Relaxed structures: P-3m1 Pr2O2Se(01-11) on Pm-3m BaSnO3(100)

2 cells of Pr2O2Se(01-11) on 4 of BaSnO3(100), with [2-1-10] along [010]; the film is strained by +4.5% and +2.4% in the plane and −1.9% along its normal. The learned potential PET-MAD placed the film on the substrate, for up to three pairs of terminations. DFT then relaxed up to 6 Å on each side of the interface, with the rest of the substrate held and the rest of the film rigid, and the same atoms of each slab alone.

The interface (20 Ba, 84 O, 24 Pr, 12 Se and 20 Sn atoms), relaxed in r2SCAN+rVV10:
160
Lattice="4.1233 0 0 0 16.4931 0 0 0 50.4" pbc="T T F"
O 2.059 2.06 6.616
O 2.059 6.183 6.616
O 2.059 10.307 6.616
O 2.059 14.43 6.616
Ba 0.001 -0.001 6.74
Ba 0.001 4.122 6.74
Ba 0.001 8.245 6.74
Ba 0.001 12.369 6.74
O 0 2.06 8.676
Sn 2.061 2.059 8.655
O 2.062 4.122 8.677
O 0 6.183 8.676
Sn 2.061 6.183 8.655
O 2.062 8.245 8.677
O 0 10.306 8.676
Sn 2.061 10.306 8.655
O 2.062 12.368 8.677
O 0 14.43 8.676
Sn 2.061 14.429 8.655
O 2.062 16.491 8.677
O 2.061 2.062 10.726
O 2.061 6.185 10.726
O 2.061 10.309 10.726
O 2.061 14.432 10.726
Ba 4.121 4.12 10.755
Ba 4.121 8.244 10.755
Ba 4.121 12.367 10.755
Ba 4.121 16.49 10.755
O 2.062 0 12.789
O 0 2.062 12.789
Sn 2.062 2.062 12.789
O 2.062 4.123 12.789
O 0 6.185 12.789
Sn 2.062 6.185 12.789
O 2.062 8.246 12.789
O 0 10.308 12.789
Sn 2.062 10.308 12.789
O 2.062 12.37 12.789
O 0 14.431 12.789
Sn 2.062 14.431 12.789
Ba 0 0 14.851
O 2.062 2.062 14.851
Ba 0 4.123 14.851
O 2.062 6.185 14.851
Ba 0 8.246 14.851
O 2.062 10.308 14.851
Ba 0 12.37 14.851
O 2.062 14.431 14.851
O 2.062 0 16.912
O 0 2.062 16.912
Sn 2.062 2.062 16.912
O 2.062 4.123 16.912
O 0 6.185 16.912
Sn 2.062 6.185 16.912
O 2.062 8.246 16.912
O 0 10.308 16.912
Sn 2.062 10.308 16.912
O 2.062 12.37 16.912
O 0 14.431 16.912
Sn 2.062 14.431 16.912
Ba 0 0 18.974
O 2.062 2.062 18.974
Ba 0 4.123 18.974
O 2.062 6.185 18.974
Ba 0 8.246 18.974
O 2.062 10.308 18.974
Ba 0 12.37 18.974
O 2.062 14.431 18.974
O 2.074 -0.001 21.009
Sn 2.047 2.058 21.033
O 4.109 2.064 21.026
Sn 2.024 6.191 21.028
O 4.084 6.182 21.025
O 2.05 8.246 21.009
O 0.016 10.311 21.026
Sn 2.077 10.304 21.033
O 0.04 14.429 21.025
Sn 2.1 14.437 21.028
O 2.039 4.126 21.073
O 2.086 12.372 21.073
Ba 0.036 0.03 23.108
O 2.014 1.969 23.091
Ba 4.043 4.099 23.112
O 1.932 6.289 23.093
Ba 4.089 8.276 23.108
O 2.112 10.215 23.09
Ba 0.081 12.346 23.111
O 2.194 14.534 23.093
O 4.048 2.066 24.942
O 0.076 10.313 24.94
O 2.07 4.128 25.086
Sn 1.837 6.184 25.109
O 2.055 12.375 25.087
Sn 2.288 14.431 25.109
Sn 1.981 2.08 25.158
O 3.894 6.138 25.18
Sn 2.143 10.326 25.158
O 0.231 14.386 25.18
O 1.904 8.24 25.499
O 2.223 16.488 25.498
O 1.498 5.861 27.147
O 2.631 14.108 27.146
Pr 3.523 4.787 27.502
Pr 0.606 13.034 27.503
Se 1.308 2.339 27.756
Se 2.822 10.586 27.756
Pr 1.224 8.074 27.905
Pr 2.911 16.321 27.902
O 3.372 7.04 28.643
O 0.758 15.287 28.642
O 3.274 4.314 29.898
O 0.858 12.561 29.899
Pr 1.175 3.263 30.665
Pr 2.956 11.51 30.665
Se 3.08 0.768 30.797
Se 1.052 9.014 30.798
Pr 3.23 6.525 30.933
Pr 0.903 14.772 30.932
O 1.162 5.454 31.671
O 2.972 13.701 31.671
O 1.034 2.765 32.993
O 3.095 11.012 32.993
Pr 3.095 1.638 33.736
Pr 1.034 9.884 33.736
Se 3.097 7.428 33.87
Se 1.035 15.674 33.87
Pr 1.04 4.963 34.008
Pr 3.101 13.209 34.008
O 3.1 3.836 34.755
O 1.038 12.083 34.755
O 3.095 1.155 36.063
O 1.034 9.401 36.063
Pr 1.034 0.027 36.807
Pr 3.095 8.274 36.807
Se 1.035 5.817 36.941
Se 3.097 14.064 36.941
Pr 3.101 3.352 37.078
Pr 1.04 11.599 37.078
O 1.038 2.226 37.826
O 3.1 10.472 37.826
O 3.095 7.791 39.134
O 1.034 16.037 39.134
Pr 1.032 6.698 39.85
Pr 3.094 14.945 39.85
Se 3.093 4.218 40.034
Se 1.032 12.464 40.034
Pr 1.036 1.756 40.218
Pr 3.097 10.003 40.218
O 3.098 0.641 40.939
O 1.036 8.887 40.939
O 1.036 6.159 42.138
O 3.098 14.405 42.138
Pr 3.094 5.132 42.889
Pr 1.032 13.378 42.889
Pr 3.096 0.106 43.255
Se 1.034 2.668 43.272
Pr 1.035 8.353 43.255
Se 3.096 10.915 43.272
O 3.097 7.295 43.738
O 1.036 15.541 43.738

The strained slab of P-3m1 Pr2O2Se(01-11) alone (24 O, 24 Pr and 12 Se atoms), relaxed in r2SCAN+rVV10:
60
Lattice="4.1233 0 0 0 16.4931 0 0 0 30.24" pbc="T T F"
O 1.042 6.003 6.858
O 3.103 14.25 6.858
Se 1.042 2.369 7.3
Pr 3.104 4.968 7.346
Se 3.103 10.616 7.3
Pr 1.042 13.214 7.346
Pr 1.042 8.184 7.718
Pr 3.104 16.431 7.718
O 3.104 7.157 8.44
O 1.042 15.403 8.44
O 3.104 4.379 9.63
O 1.042 12.626 9.63
Pr 1.042 3.279 10.319
Pr 3.104 11.525 10.319
Se 3.103 0.811 10.538
Se 1.042 9.058 10.538
Pr 3.104 6.575 10.704
Pr 1.043 14.822 10.704
O 1.043 5.49 11.387
O 3.104 13.736 11.387
O 1.04 2.808 12.705
O 3.102 11.055 12.705
Pr 3.102 1.681 13.449
Pr 1.04 9.927 13.449
Se 3.103 7.471 13.583
Se 1.041 15.717 13.583
Pr 1.046 5.006 13.72
Pr 3.108 13.252 13.72
O 3.106 3.879 14.468
O 1.045 12.126 14.468
O 3.102 1.198 15.776
O 1.04 9.444 15.776
Pr 1.04 0.07 16.52
Pr 3.102 8.317 16.52
Se 1.041 5.86 16.654
Se 3.103 14.107 16.654
Pr 3.108 3.395 16.791
Pr 1.046 11.642 16.791
O 1.045 2.269 17.539
O 3.106 10.515 17.539
O 3.102 7.834 18.847
O 1.04 16.08 18.847
Pr 1.039 6.741 19.563
Pr 3.1 14.988 19.563
Se 3.1 4.261 19.746
Se 1.038 12.507 19.746
Pr 1.042 1.799 19.931
Pr 3.104 10.046 19.931
O 3.104 0.684 20.652
O 1.043 8.93 20.652
O 1.042 6.202 21.851
O 3.104 14.448 21.851
Pr 3.1 5.175 22.602
Pr 1.039 13.421 22.602
Pr 3.103 0.149 22.968
Se 1.04 2.711 22.985
Pr 1.041 8.396 22.968
Se 3.102 10.958 22.985
O 3.104 7.338 23.45
O 1.042 15.584 23.45

The interface (20 Ba, 84 O, 24 Pr, 12 Se and 20 Sn atoms), relaxed in r2SCAN+rVV10:
160
Lattice="4.1233 0 0 0 16.4931 0 0 0 50.4" pbc="T T F"
Sn 2.06 2.06 6.538
O 4.122 2.059 6.52
O 2.064 4.122 6.52
Sn 2.06 6.184 6.538
O 4.122 6.182 6.52
O 2.064 8.245 6.52
Sn 2.06 10.307 6.538
O 4.122 10.305 6.52
O 2.064 12.368 6.52
Sn 2.06 14.43 6.538
O 4.122 14.429 6.52
O 2.064 16.491 6.52
Ba 4.122 4.12 8.511
Ba 4.122 8.243 8.511
Ba 4.122 12.366 8.511
Ba 4.122 16.49 8.511
O 2.062 2.061 8.565
O 2.062 6.184 8.565
O 2.062 10.307 8.565
O 2.062 14.43 8.565
O 0.001 2.061 10.621
Sn 2.062 2.06 10.626
O 2.064 4.122 10.621
O 0.001 6.184 10.621
Sn 2.062 6.183 10.626
O 2.064 8.245 10.621
O 0.001 10.308 10.621
Sn 2.062 10.306 10.626
O 2.064 12.368 10.621
O 0.001 14.431 10.621
Sn 2.062 14.43 10.626
O 2.064 16.491 10.621
Ba 0 0 12.681
O 2.062 2.062 12.681
Ba 0 4.123 12.681
O 2.062 6.185 12.681
Ba 0 8.246 12.681
O 2.062 10.308 12.681
Ba 0 12.37 12.681
O 2.062 14.431 12.681
O 2.062 0 14.743
O 0 2.062 14.743
Sn 2.062 2.062 14.743
O 2.062 4.123 14.743
O 0 6.185 14.743
Sn 2.062 6.185 14.743
O 2.062 8.246 14.743
O 0 10.308 14.743
Sn 2.062 10.308 14.743
O 2.062 12.37 14.743
O 0 14.431 14.743
Sn 2.062 14.431 14.743
Ba 0 0 16.804
O 2.062 2.062 16.804
Ba 0 4.123 16.804
O 2.062 6.185 16.804
Ba 0 8.246 16.804
O 2.062 10.308 16.804
Ba 0 12.37 16.804
O 2.062 14.431 16.804
O 2.062 0 18.866
O 0 2.062 18.866
Sn 2.062 2.062 18.866
O 2.062 4.123 18.866
O 0 6.185 18.866
Sn 2.062 6.185 18.866
O 2.062 8.246 18.866
O 0 10.308 18.866
Sn 2.062 10.308 18.866
O 2.062 12.37 18.866
O 0 14.431 18.866
Sn 2.062 14.431 18.866
Ba 0.024 0.001 20.903
O 2.108 2.047 20.926
Ba 0.014 4.125 20.892
O 2.048 6.199 20.924
Ba 4.098 8.248 20.902
O 2.013 10.299 20.926
Ba 4.109 12.372 20.894
O 2.075 14.447 20.928
O 2.086 4.123 22.912
O 4.101 6.206 22.944
O 2.037 12.372 22.919
O 2.096 0.006 22.992
O 0.084 2.055 22.956
Sn 2.144 2.063 23.007
Sn 2.044 6.19 23.001
O 2.027 8.252 22.985
Sn 1.976 10.309 23.006
O 4.035 10.303 22.953
Sn 2.079 14.437 23.009
O 0.022 14.451 22.953
Ba 0.103 4.131 24.805
Ba 4.017 12.372 24.809
Ba 0.069 -0.001 24.887
Ba 4.055 8.241 24.887
O 2.291 2.111 25.081
O 1.978 6.147 25.067
O 1.822 10.351 25.075
O 2.15 14.396 25.081
O 0.764 3.655 27.3
O 3.3 11.898 27.297
Pr 2.789 2.577 27.728
Pr 1.277 10.823 27.734
Se 0.934 0.052 27.907
Se 3.122 8.294 27.903
Pr 0.977 5.851 28.116
Pr 3.077 14.099 28.093
O 2.939 4.824 28.826
O 1.122 13.071 28.817
O 2.969 2.055 30.075
O 1.091 10.303 30.074
Pr 0.925 0.981 30.8
Pr 3.134 9.229 30.8
Se 0.986 6.726 30.961
Se 3.072 14.972 30.954
Pr 3.004 4.258 31.115
Pr 1.055 12.512 31.111
O 0.94 3.184 31.835
O 3.12 11.431 31.833
O 0.996 0.483 33.147
O 3.057 8.73 33.147
Pr 0.996 7.602 33.891
Pr 3.057 15.849 33.891
Se 3.058 5.146 34.025
Se 0.997 13.392 34.025
Pr 1.002 2.681 34.162
Pr 3.063 10.927 34.162
O 3.062 1.554 34.91
O 1 9.801 34.91
O 0.996 7.119 36.218
O 3.057 15.366 36.218
Pr 3.057 5.992 36.962
Pr 0.996 14.238 36.962
Se 0.997 3.535 37.096
Se 3.058 11.782 37.096
Pr 3.063 1.07 37.233
Pr 1.002 9.317 37.233
O 3.062 8.19 37.981
O 1 16.437 37.981
O 3.057 5.509 39.289
O 0.996 13.755 39.289
Pr 0.994 4.416 40.004
Pr 3.056 12.663 40.004
Se 3.055 1.935 40.188
Se 0.994 10.182 40.188
Pr 3.059 7.721 40.373
Pr 0.998 15.968 40.373
O 0.998 6.605 41.094
O 3.06 14.852 41.094
O 0.998 3.877 42.293
O 3.06 12.123 42.293
Pr 3.056 2.85 43.044
Pr 0.994 11.096 43.044
Se 0.996 0.386 43.426
Pr 0.997 6.071 43.41
Se 3.058 8.633 43.426
Pr 3.058 14.317 43.41
O 3.059 5.013 43.892
O 0.997 13.259 43.892
